Relaxed surfaces of N3Ti4Al2 (P-3m1)

Miller indices refer to the conventional cell with roughly a = 3.0 Å, c = 14.0 Å. A slab's termination, or an adsorbate's site, needn't be the most stable one. Unless it was free, the lattice is the bulk crystal's, which may come from another functional.

A (0001) slab (2 Al, 3 N and 4 Ti atoms), relaxed in r2SCAN:
9
Lattice="2.9739 0 0 -1.4869 2.5754 0 0 0 26.4145" pbc="T T F"
Al 1.487 0.858 7.352
Ti 0 0 9.588
N 0 1.717 10.741
Ti 1.487 0.858 11.949
N 0 0 13.207
Ti 0 1.717 14.465
N 1.487 0.858 15.674
Ti 0 0 16.827
Al 0 1.717 19.062

A (01-13) slab (10 Al, 15 N and 20 Ti atoms), relaxed in r2SCAN:
45
Lattice="2.9739 0 0 -1.4869 16.0188 0 0 0 24.7525" pbc="T T F"
Ti 0 9.212 7.536
N 1.487 10.562 7.503
Ti 0 12.036 7.833
N 1.487 13.525 7.839
Al 1.487 6.846 7.928
N 0 0.455 8.082
Al 0 4.331 8.145
Ti 0 14.971 8.131
Ti 1.487 1.816 8.366
Ti 1.487 10.35 9.654
N 0 11.8 9.825
Ti 1.487 13.26 10.008
Al 0 8.026 10.099
N 0 14.766 10.113
Ti 0 0.279 10.265
Al 1.487 5.497 10.323
N 1.487 1.729 10.42
Ti 0 3.131 10.619
Ti 0 11.632 11.868
N 1.487 13.037 12.093
Al 1.487 9.275 12.221
Ti 0 14.524 12.235
N 0 0 12.376
Ti 1.487 1.495 12.517
Al 0 6.744 12.531
N 0 2.982 12.66
Ti 1.487 4.386 12.885
Ti 1.487 12.888 14.133
N 0 14.29 14.333
Al 0 10.522 14.43
Ti 1.487 15.74 14.488
N 1.487 1.253 14.64
Ti 0 2.759 14.745
Al 1.487 7.993 14.654
N 1.487 4.219 14.928
Ti 0 5.669 15.098
Ti 0 14.203 16.386
Ti 1.487 1.048 16.621
Al 1.487 11.688 16.608
N 1.487 15.564 16.67
Al 0 9.173 16.824
N 0 2.493 16.914
Ti 1.487 3.982 16.919
N 0 5.457 17.249
Ti 1.487 6.807 17.216

A (01-15) slab (12 Al, 18 N and 24 Ti atoms), relaxed in r2SCAN:
54
Lattice="2.9739 0 0 -1.4869 19.0454 0 0 0 27.0481" pbc="T T F"
Al 1.487 4.857 7.477
N 1.487 1.158 8.325
Ti 0 2.562 8.258
Ti 1.487 18.762 8.716
N 0 17.292 8.778
N 0 14.344 9.146
Ti 1.487 15.847 9.121
Al 0 6.493 9.232
Ti 1.487 13.036 9.467
Ti 1.487 4.336 10.173
N 0 2.928 10.268
Al 0 10.842 10.386
Ti 1.487 1.504 10.49
N 1.487 19.025 10.683
Ti 0 17.534 10.951
Al 1.487 8.45 11.102
N 1.487 16.08 11.127
Ti 0 14.652 11.28
Ti 0 6.141 11.971
N 1.487 4.712 12.178
Al 1.487 12.486 12.209
Ti 0 3.229 12.355
N 1.487 1.733 12.591
Ti 0 0.231 12.813
Al 0 10.102 13.028
N 0 17.811 13.032
Ti 1.487 16.398 13.171
Ti 1.487 7.872 13.877
N 0 6.459 14.017
Al 0 14.167 14.02
Ti 1.487 4.993 14.235
N 0 3.491 14.457
Ti 1.487 1.995 14.693
Al 1.487 11.783 14.839
N 0 0.512 14.87
Ti 0 18.128 15.077
Ti 0 9.618 15.768
N 1.487 8.189 15.921
Al 1.487 15.819 15.946
Ti 0 6.736 16.097
N 1.487 5.244 16.365
Ti 0 3.72 16.558
Al 0 13.427 16.662
N 1.487 2.296 16.78
Ti 0 0.888 16.875
Ti 1.487 11.233 17.581
Al 0 17.777 17.816
Ti 1.487 8.423 17.928
N 0 9.926 17.902
Ti 1.487 5.507 18.332
N 0 6.978 18.27
N 0 4.066 18.724
Ti 1.487 2.662 18.79
Al 0 0.367 19.571

A (01-12) slab (10 Al, 15 N and 20 Ti atoms), relaxed in r2SCAN:
45
Lattice="2.9739 0 0 0 14.9478 0 0 0 26.7813" pbc="T T F"
Ti 1.487 10.768 7.551
N 0 12.096 7.737
Al 0 8.512 7.884
Ti 1.487 13.478 8.316
N 0 14.933 8.546
Ti 1.487 1.363 9.048
N 0 2.847 9.207
Ti 1.487 4.131 9.693
Al 0 6.618 9.782
Ti 0 11.505 9.828
Al 1.487 9.204 10.047
N 1.487 12.921 10.245
Ti 0 14.337 10.653
N 1.487 0.859 10.976
Ti 0 2.354 11.347
N 1.487 3.775 11.706
Ti 0 5.142 12.096
Al 1.487 7.535 12.177
Ti 1.487 12.449 12.247
Al 0 10.066 12.266
N 0 13.802 12.681
Ti 1.487 0.312 13.039
N 0 1.775 13.391
Ti 1.487 3.238 13.742
N 0 4.695 14.1
Ti 1.487 6.049 14.534
Al 0 8.432 14.515
Al 1.487 10.962 14.604
Ti 0 13.356 14.686
N 1.487 14.723 15.075
Ti 0 1.196 15.434
N 1.487 2.691 15.805
Ti 0 4.16 16.129
N 1.487 5.577 16.536
Al 1.487 9.293 16.734
Ti 0 6.993 16.953
Al 0 11.88 16.999
Ti 1.487 14.366 17.088
N 0 0.702 17.575
Ti 1.487 2.186 17.733
N 0 3.564 18.235
Ti 1.487 5.02 18.466
Al 0 9.985 18.897
N 0 6.401 19.044
Ti 1.487 7.73 19.231
